Relaxed structures from a DFT study of the reaction Zn(CH3)2(g) → ZnCH3* + CH3* (dissociative adsorption; ZnCH3 goes to the P atom and CH3 to the In atom) at two bonded surface atoms (bare In and bare P) on clean InP(110)

They can include metastable forms and reference structures, such as a clean host or a free molecule. Learned potentials proposed many of the starting structures, and made any amorphous part.

A slab (C2H18In30P30Zn), relaxed in r2SCAN+rVV10 with the first 24 atoms held:
81
Lattice="12.4857 0 0 0 11.7716 0 0 0 27.5" pbc="T T F"
H 0 1.01 6
H 4.162 1.01 6
H 8.324 1.01 6
H 0 6.896 6
H 4.162 6.896 6
H 8.324 6.896 6
H 2.081 3.589 6.261
H 6.243 3.589 6.261
H 10.405 3.589 6.261
H 2.081 9.475 6.261
H 6.243 9.475 6.261
H 10.405 9.475 6.261
In 0 0 7.429
In 4.162 0 7.429
In 8.324 0 7.429
P 2.081 4.414 7.429
P 6.243 4.414 7.429
P 10.405 4.414 7.429
In 0 5.886 7.429
In 4.162 5.886 7.429
In 8.324 5.886 7.429
P 2.081 10.3 7.429
P 6.243 10.3 7.429
P 10.405 10.3 7.429
P 4.167 1.399 9.527
P 8.324 1.392 9.532
P 12.48 1.399 9.527
In 2.081 2.866 9.48
In 6.248 2.871 9.483
In 10.4 2.871 9.483
P 4.165 7.27 9.536
P 8.324 7.267 9.542
P 12.483 7.27 9.536
In 2.081 8.738 9.461
In 6.246 8.749 9.48
In 10.402 8.749 9.481
P 2.081 10.239 11.534
P 2.081 4.287 11.6
P 6.244 4.284 11.612
P 10.403 4.284 11.612
In 4.168 5.763 11.574
In 8.324 5.772 11.592
In 12.48 5.763 11.575
P 6.253 10.2 11.593
P 10.395 10.2 11.593
In 4.183 11.694 11.577
In 8.324 11.703 11.597
In 12.465 11.694 11.577
P 0.002 7.268 13.625
P 4.16 7.268 13.624
In 2.081 8.726 13.581
P 0.008 1.379 13.687
P 4.155 1.38 13.687
P 8.323 1.436 13.683
P 8.324 7.267 13.67
In 6.242 8.734 13.721
In 10.406 8.734 13.721
In 2.081 2.886 13.778
In 6.218 2.904 13.812
In 10.43 2.903 13.812
In 4.222 11.237 15.309
In 12.426 11.237 15.31
In 8.324 11.293 15.299
In 8.323 5.4 15.375
In 0.064 5.55 15.49
In 4.097 5.552 15.492
P 2.082 9.992 15.848
P 2.081 4.131 15.976
P 6.203 4.221 16.003
P 10.444 4.22 16.003
P 6.279 9.999 15.97
P 10.37 9.999 15.97
Zn 2.082 7.722 16.924
H 4.826 7.596 16.994
H 11.826 7.599 16.997
C 0.232 7.284 17.549
C 3.934 7.281 17.545
H 0.049 6.322 18.04
H 4.117 6.32 18.036
H 0.269 8.008 18.379
H 3.897 8.005 18.375

A slab (C2H18In30P30Zn), relaxed in r2SCAN+rVV10 with the first 24 atoms held:
81
Lattice="12.4857 0 0 0 11.7716 0 0 0 27.5" pbc="T T F"
H 0 1.01 6
H 4.162 1.01 6
H 8.324 1.01 6
H 0 6.896 6
H 4.162 6.896 6
H 8.324 6.896 6
H 2.081 3.589 6.261
H 6.243 3.589 6.261
H 10.405 3.589 6.261
H 2.081 9.475 6.261
H 6.243 9.475 6.261
H 10.405 9.475 6.261
In 0 0 7.429
In 4.162 0 7.429
In 8.324 0 7.429
P 2.081 4.414 7.429
P 6.243 4.414 7.429
P 10.405 4.414 7.429
In 0 5.886 7.429
In 4.162 5.886 7.429
In 8.324 5.886 7.429
P 2.081 10.3 7.429
P 6.243 10.3 7.429
P 10.405 10.3 7.429
P -0.001 1.392 9.534
P 4.162 1.386 9.531
P 8.324 1.392 9.534
In 2.084 2.862 9.477
In 6.24 2.862 9.478
In 10.404 2.866 9.479
P 4.162 7.283 9.526
P 8.326 7.275 9.534
P 12.483 7.275 9.533
In 2.077 8.752 9.48
In 6.248 8.753 9.482
In 10.405 8.755 9.483
P 2.083 4.304 11.592
P 6.241 4.302 11.594
P 10.401 4.299 11.599
In 4.164 5.789 11.563
In 8.321 5.787 11.58
In 12.482 5.781 11.576
P 2.077 10.194 11.589
P 6.251 10.195 11.592
P 10.405 10.193 11.598
In 0 11.679 11.584
In 4.164 11.667 11.578
In 8.326 11.682 11.586
P 4.165 7.322 13.619
P 0.006 1.388 13.681
P 4.165 1.35 13.659
P 8.319 1.394 13.68
In 2.108 2.841 13.723
In 6.221 2.853 13.737
In 10.408 2.859 13.749
P 0.004 7.276 13.653
P 8.313 7.281 13.66
In 10.401 8.745 13.745
In 2.074 8.778 13.751
In 6.245 8.793 13.764
In 8.337 5.399 15.323
In 12.466 5.407 15.329
In 4.19 5.464 15.28
In 8.314 11.267 15.341
In 12.484 11.251 15.332
In 4.147 11.367 15.509
P 2.113 4.196 15.916
P 10.407 4.139 15.984
P 6.232 4.174 15.954
P 2.067 10.005 15.978
P 6.24 10.03 15.995
P 10.397 10.019 15.97
H 4.765 1.619 16.71
H 2.987 1.221 16.97
C 3.951 1.457 17.425
Zn 3.712 3.315 18.054
H 4.226 0.753 18.21
H 4.252 5.742 18.568
C 3.736 4.938 19.1
H 2.718 5.274 19.306
H 4.251 4.795 20.052

A slab (C2H18In30P30Zn), relaxed in r2SCAN+rVV10 with the first 24 atoms held:
81
Lattice="12.4857 0 0 0 11.7716 0 0 0 27.5" pbc="T T F"
H 0 1.01 6
H 4.162 1.01 6
H 8.324 1.01 6
H 0 6.896 6
H 4.162 6.896 6
H 8.324 6.896 6
H 2.081 3.589 6.261
H 6.243 3.589 6.261
H 10.405 3.589 6.261
H 2.081 9.475 6.261
H 6.243 9.475 6.261
H 10.405 9.475 6.261
In 0 0 7.429
In 4.162 0 7.429
In 8.324 0 7.429
P 2.081 4.414 7.429
P 6.243 4.414 7.429
P 10.405 4.414 7.429
In 0 5.886 7.429
In 4.162 5.886 7.429
In 8.324 5.886 7.429
P 2.081 10.3 7.429
P 6.243 10.3 7.429
P 10.405 10.3 7.429
P -0.001 1.393 9.53
P 4.162 1.392 9.532
P 8.325 1.394 9.53
In 2.081 2.867 9.48
In 6.243 2.867 9.48
In 10.405 2.868 9.48
P 0 7.275 9.533
P 4.162 7.274 9.533
P 8.323 7.275 9.533
In 2.082 8.749 9.479
In 6.242 8.749 9.478
In 10.404 8.749 9.478
P 2.081 4.302 11.597
P 6.242 4.301 11.598
P 10.404 4.303 11.598
In 0.001 5.787 11.58
In 4.162 5.784 11.579
In 8.322 5.787 11.581
P 2.077 10.194 11.589
P 6.246 10.195 11.588
P 10.404 10.186 11.592
In 4.161 11.673 11.577
In 8.329 11.675 11.574
In 12.481 11.675 11.574
P 4.162 7.304 13.631
P -0.001 1.388 13.66
P 4.161 1.382 13.667
P 8.323 1.387 13.66
In 2.084 2.859 13.744
In 6.238 2.859 13.746
In 10.404 2.861 13.747
P 0.001 7.279 13.664
P 8.322 7.279 13.665
In 2.076 8.764 13.742
In 6.247 8.765 13.739
In 10.404 8.751 13.745
In 8.326 5.391 15.331
In 12.483 5.391 15.329
In 4.16 11.269 15.333
In 8.326 11.272 15.323
In 12.482 11.273 15.323
In 4.162 5.525 15.395
P 2.092 4.158 15.938
P 6.232 4.157 15.941
P 10.405 4.143 15.974
P 2.076 10.028 15.978
P 6.245 10.028 15.976
P 10.404 10.026 15.973
H 4.366 7.351 16.941
C 4.128 6.726 17.815
Zn 4.153 4.764 18.131
H 3.147 7.07 18.151
H 4.194 2.273 18.269
H 4.884 7.041 18.543
C 4.153 3.064 19.021
H 3.246 2.926 19.613
H 5.018 2.956 19.678
